Relaxed point defects in Ir2Ga (P2/m)

Each is one defect in a periodic cell, named by the atoms that it adds and removes. Nearby atoms may have rearranged, and its site needn't be the most stable one. Unless it was free, the lattice is the bulk crystal's, which may come from another functional.

One Ir vacancy (Ga32Ir63), relaxed in r2SCAN:
95
Lattice="9.1502 -5.6339 -0.0636 18.3004 0 -0.1272 34.5763 0 12.8802" pbc="T T T"
Ir 13.838 -2.819 -0.052
Ir 18.417 -2.809 -0.082
Ir 13.813 0 -0.066
Ir 4.688 -2.815 0.011
Ir 9.267 -2.825 -0.018
Ir 4.69 0 0.01
Ir 9.294 0 -0.011
Ir 0.197 0 0.055
Ir 16.457 -2.815 1.929
Ir 21.042 -2.805 1.921
Ir 25.607 -2.819 1.865
Ir 16.495 0 1.923
Ir 21.018 0 1.928
Ir 11.892 -2.829 1.985
Ir 7.322 0 1.991
Ir 11.87 0 1.959
Ir 27.952 -4.226 2.146
Ir 14.208 -4.236 2.235
Ir 18.772 -4.19 2.202
Ir 23.359 -4.248 2.157
Ir 14.209 -1.386 2.221
Ir 18.801 -1.408 2.209
Ir 23.358 -1.398 2.171
Ir 9.622 -1.443 2.265
Ga 30.889 -4.287 4.077
Ga 35.574 -4.23 4.084
Ga 26.424 -1.404 4.148
Ga 31.032 -1.422 4.116
Ga 21.739 -1.347 4.14
Ga 21.882 -4.212 4.18
Ga 26.477 -4.225 4.153
Ir 33.421 -2.815 4.246
Ga 17.327 -1.409 4.217
Ir 24.271 -2.819 4.31
Ir 28.84 -2.814 4.288
Ir 24.272 0 4.321
Ir 28.856 0 4.283
Ir 19.69 -2.82 4.351
Ir 15.162 0 4.379
Ga 28.728 -4.288 6.258
Ga 33.297 -4.22 6.336
Ga 37.877 -4.223 6.306
Ga 42.44 -4.22 6.271
Ir 35.605 -2.81 6.312
Ir 40.152 -2.802 6.287
Ga 33.289 -1.414 6.335
Ga 19.578 -1.346 6.321
Ir 21.852 0 6.333
Ir 31.014 0 6.34
Ir 35.593 0 6.323
Ir 26.455 -2.824 6.376
Ir 31.001 -2.832 6.351
Ga 24.146 -1.414 6.4
Ga 28.727 -1.411 6.37
Ir 26.449 0 6.395
Ir 37.792 0 8.347
Ir 28.603 -2.834 8.432
Ir 33.192 -2.815 8.434
Ir 37.754 -2.8 8.368
Ir 42.343 -2.819 8.37
Ir 33.146 0 8.433
Ga 40.101 -4.213 8.501
Ga 44.692 -4.23 8.476
Ga 35.542 -1.403 8.539
Ga 40.131 -1.398 8.495
Ir 24.079 0 8.5
Ir 28.604 0 8.457
Ga 30.981 -4.236 8.559
Ga 35.535 -4.218 8.552
Ga 26.385 -1.416 8.616
Ga 30.951 -1.421 8.564
Ir 47.741 -4.225 10.521
Ir 47.737 -1.413 10.527
Ir 38.587 -4.221 10.59
Ir 43.16 -4.237 10.577
Ir 52.315 -4.215 10.557
Ir 45.452 -2.82 10.633
Ir 50.027 -2.814 10.615
Ir 34.01 -1.397 10.64
Ir 38.591 -1.409 10.585
Ir 43.165 -1.419 10.62
Ir 45.454 0 10.641
Ir 36.302 -2.814 10.697
Ir 40.877 -2.82 10.679
Ir 36.312 0 10.67
Ir 40.876 0 10.671
Ir 31.725 0 10.769
Ga 46.141 -4.21 12.709
Ga 50.694 -4.223 12.697
Ga 55.273 -4.218 12.663
Ga 46.122 -1.416 12.727
Ga 50.702 -1.402 12.7
Ga 41.552 -4.232 12.764
Ga 36.991 -1.424 12.772
Ga 41.544 -1.411 12.76
